Relaxed structures: Pm-3m RuAl(110) on F-43m VFeSb(110)

6 cells of RuAl(110) on 3 of VFeSb(110), with [1-1-2] along [1-1-2]; the film is strained by −3.7% and −3.7% in the plane and +2.7% along its normal. The learned potential PET-MAD placed the film on the substrate, for up to three pairs of terminations. DFT then relaxed up to 6 Å on each side of the interface, with the rest of the substrate held and the rest of the film rigid, and the same atoms of each slab alone.

The interface (36 Al, 33 Fe, 36 Ru, 33 Sb and 33 V atoms), relaxed in r2SCAN+rVV10:
171
Lattice="4.0576 5.7383 0 -8.1151 5.7383 0 0 0 48" pbc="T T F"
Sb -0.001 2.68 7.267
Sb -4.058 8.418 7.267
Sb -0.001 8.418 7.267
Fe -2.029 4.205 7.693
Fe 2.029 4.205 7.693
V -4.059 5.588 7.691
V -0.002 5.588 7.691
Fe -2.029 9.943 7.693
V -4.059 11.326 7.691
V -2.029 2.849 9.392
V -6.086 8.587 9.392
V -2.029 8.587 9.392
Fe -0.002 1.352 9.472
Fe -4.059 7.09 9.472
Fe -0.002 7.09 9.472
Sb -6.088 5.712 9.603
Sb -2.03 5.712 9.603
Sb 2.027 5.712 9.603
Sb -0.002 2.826 11.491
Sb -4.059 8.564 11.491
Sb -0.002 8.564 11.491
Fe -2.031 4.268 11.605
Fe 2.027 4.268 11.605
V -4.057 5.696 11.588
V 0.001 5.696 11.588
Fe -2.031 10.006 11.605
V -4.057 11.435 11.588
Fe 0 1.435 13.568
V -2.029 2.869 13.568
V 2.029 2.869 13.568
Sb -6.086 5.738 13.568
Sb -2.029 5.738 13.568
Sb 2.029 5.738 13.568
Fe -4.058 7.173 13.568
Fe 0 7.173 13.568
V -2.029 8.607 13.568
V 0 0 15.597
Sb -4.058 2.869 15.597
Sb 0 2.869 15.597
Fe -6.086 4.304 15.597
Fe -2.029 4.304 15.597
Fe 2.029 4.304 15.597
V -4.058 5.738 15.597
V 0 5.738 15.597
Sb -4.058 8.607 15.597
Fe 0 1.435 17.625
V -2.029 2.869 17.625
V 2.029 2.869 17.625
Sb -6.086 5.738 17.625
Sb -2.029 5.738 17.625
Sb 2.029 5.738 17.625
Fe -4.058 7.173 17.625
Fe 0 7.173 17.625
V -2.029 8.607 17.625
V 0 0 19.654
Sb -4.058 2.869 19.654
Sb 0 2.869 19.654
Fe -6.086 4.304 19.654
Fe -2.029 4.304 19.654
Fe 2.029 4.304 19.654
V -4.058 5.738 19.654
V 0 5.738 19.654
Sb -4.058 8.607 19.654
Fe 0 1.435 21.683
V -2.029 2.869 21.683
V 2.029 2.869 21.683
Sb -6.086 5.738 21.683
Sb -2.029 5.738 21.683
Sb 2.029 5.738 21.683
Fe -4.058 7.173 21.683
Fe 0 7.173 21.683
V -2.029 8.607 21.683
V -0.016 0.011 23.714
Sb -4.06 2.892 23.678
Sb 0.011 2.891 23.689
Fe -6.087 4.304 23.724
Fe -2.029 4.311 23.73
Fe 2.039 4.315 23.741
V -4.054 5.754 23.713
V 0.003 5.763 23.726
Sb -4.058 8.62 23.696
Fe -0.006 1.451 25.705
V -2.027 2.879 25.672
V 2.031 2.884 25.733
Sb -6.11 5.75 25.732
Fe -4.063 7.191 25.719
Fe 0.006 7.179 25.664
V -2.026 8.623 25.718
Sb -2.013 5.741 25.776
Sb 2.03 5.738 25.79
Sb -0.042 2.834 27.703
V -4.138 5.717 27.701
Sb 0.082 8.505 27.673
Sb -4.059 8.611 27.731
Fe -5.994 4.348 27.797
V -8.095 5.736 27.826
Fe -2.103 4.385 27.853
Fe 2.016 4.365 27.889
V 0.054 5.632 27.917
Ru -4.082 4.288 29.828
Ru -0.021 1.366 29.894
Ru -1.4 5.278 29.949
Ru 1.308 6.232 29.863
Ru -5.422 8.11 29.922
Al -6.09 5.755 29.972
Ru -2.719 9.113 29.994
Al -2.02 2.861 30.086
Al 0.695 3.841 30.162
Al 3.283 4.748 30.163
Al -3.397 6.707 30.178
Al -0.745 7.625 30.205
Al 1.317 1.906 32.152
Ru -3.382 2.392 32.184
Ru -0.707 3.369 32.177
Ru 1.994 4.305 32.232
Al -2.752 4.785 32.173
Al -0.015 5.756 32.157
Ru -4.79 6.19 32.177
Al 2.698 6.695 32.167
Ru -2.065 7.167 32.245
Al -4.109 8.588 32.154
Al -1.366 9.546 32.165
Ru -3.392 10.986 32.166
Ru -0.03 1.436 34.333
Ru -4.088 4.301 34.34
Ru -1.388 5.262 34.342
Ru 1.324 6.215 34.336
Ru -5.441 8.132 34.326
Ru -2.73 9.087 34.34
Al -2.054 2.87 34.365
Al 0.638 3.824 34.373
Al 3.362 4.785 34.36
Al -6.121 5.74 34.36
Al -3.424 6.693 34.37
Al -0.697 7.65 34.368
Al 1.323 1.911 36.509
Ru -0.706 3.345 36.524
Ru 1.999 4.302 36.524
Al -2.735 4.78 36.509
Al -0.03 5.736 36.509
Ru -4.763 6.215 36.524
Al 2.675 6.693 36.509
Ru -2.058 7.171 36.524
Ru 0.647 8.127 36.524
Al -4.088 8.606 36.509
Al -1.383 9.562 36.509
Ru -3.411 10.996 36.524
Ru -0.029 1.431 38.654
Al -2.058 2.866 38.673
Al 0.647 3.823 38.673
Ru -4.087 4.3 38.654
Al 3.352 4.779 38.673
Ru -1.382 5.257 38.654
Al -6.115 5.735 38.673
Ru 1.323 6.213 38.654
Al -3.41 6.692 38.673
Al -0.705 7.648 38.673
Ru -5.439 8.126 38.654
Ru -2.734 9.082 38.654
Al 1.326 1.91 40.792
Ru -0.703 3.344 40.816
Ru 2.002 4.3 40.816
Al -2.732 4.779 40.792
Al -0.027 5.736 40.792
Ru -4.76 6.213 40.816
Al 2.678 6.692 40.792
Ru -2.055 7.169 40.816
Ru 0.65 8.126 40.816
Al -4.084 8.605 40.792
Al -1.379 9.561 40.792
Ru -3.408 10.995 40.816

The strained slab of Pm-3m RuAl(110) alone (36 Al and 36 Ru atoms), relaxed in r2SCAN+rVV10:
72
Lattice="4.0576 5.7383 0 -8.1151 5.7383 0 0 0 24" pbc="T T F"
Ru -0.031 1.418 6.602
Al -2.06 2.853 6.621
Al 0.644 3.81 6.62
Ru -4.089 4.287 6.602
Al 3.35 4.765 6.62
Ru -1.385 5.244 6.602
Al -6.118 5.722 6.622
Ru 1.322 6.2 6.602
Al -3.413 6.679 6.621
Al -0.707 7.634 6.621
Ru -5.442 8.113 6.601
Ru -2.736 9.069 6.601
Al 1.321 1.896 8.761
Ru -0.708 3.331 8.765
Ru 1.997 4.287 8.764
Al -2.737 4.765 8.761
Al -0.032 5.722 8.76
Ru -4.766 6.2 8.765
Al 2.673 6.678 8.761
Ru -2.06 7.156 8.765
Ru 0.645 8.113 8.765
Al -4.089 8.591 8.76
Al -1.384 9.547 8.76
Ru -3.413 10.982 8.765
Ru -0.032 1.418 10.906
Al -2.061 2.853 10.919
Al 0.645 3.809 10.919
Ru -4.09 4.287 10.906
Al 3.349 4.766 10.919
Ru -1.384 5.244 10.906
Al -6.118 5.722 10.919
Ru 1.321 6.2 10.906
Al -3.413 6.678 10.919
Al -0.708 7.635 10.919
Ru -5.442 8.113 10.906
Ru -2.737 9.069 10.906
Al 1.32 1.896 13.069
Ru -0.708 3.331 13.084
Ru 1.997 4.287 13.084
Al -2.738 4.766 13.069
Al -0.033 5.722 13.069
Ru -4.766 6.2 13.084
Al 2.672 6.678 13.069
Ru -2.061 7.156 13.084
Ru 0.644 8.113 13.084
Al -4.09 8.591 13.069
Al -1.385 9.547 13.069
Ru -3.413 10.982 13.084
Ru -0.032 1.417 15.214
Al -2.061 2.852 15.233
Al 0.645 3.808 15.233
Ru -4.09 4.286 15.214
Al 3.35 4.764 15.233
Ru -1.384 5.242 15.214
Al -6.118 5.721 15.233
Ru 1.321 6.199 15.214
Al -3.413 6.677 15.233
Al -0.708 7.634 15.233
Ru -5.442 8.111 15.214
Ru -2.737 9.068 15.214
Al 1.323 1.896 17.352
Ru -0.705 3.329 17.376
Ru 2 4.286 17.376
Al -2.734 4.765 17.352
Al -0.029 5.721 17.352
Ru -4.763 6.198 17.376
Al 2.676 6.677 17.352
Ru -2.058 7.155 17.376
Ru 0.647 8.111 17.376
Al -4.087 8.59 17.352
Al -1.382 9.547 17.352
Ru -3.41 10.98 17.376
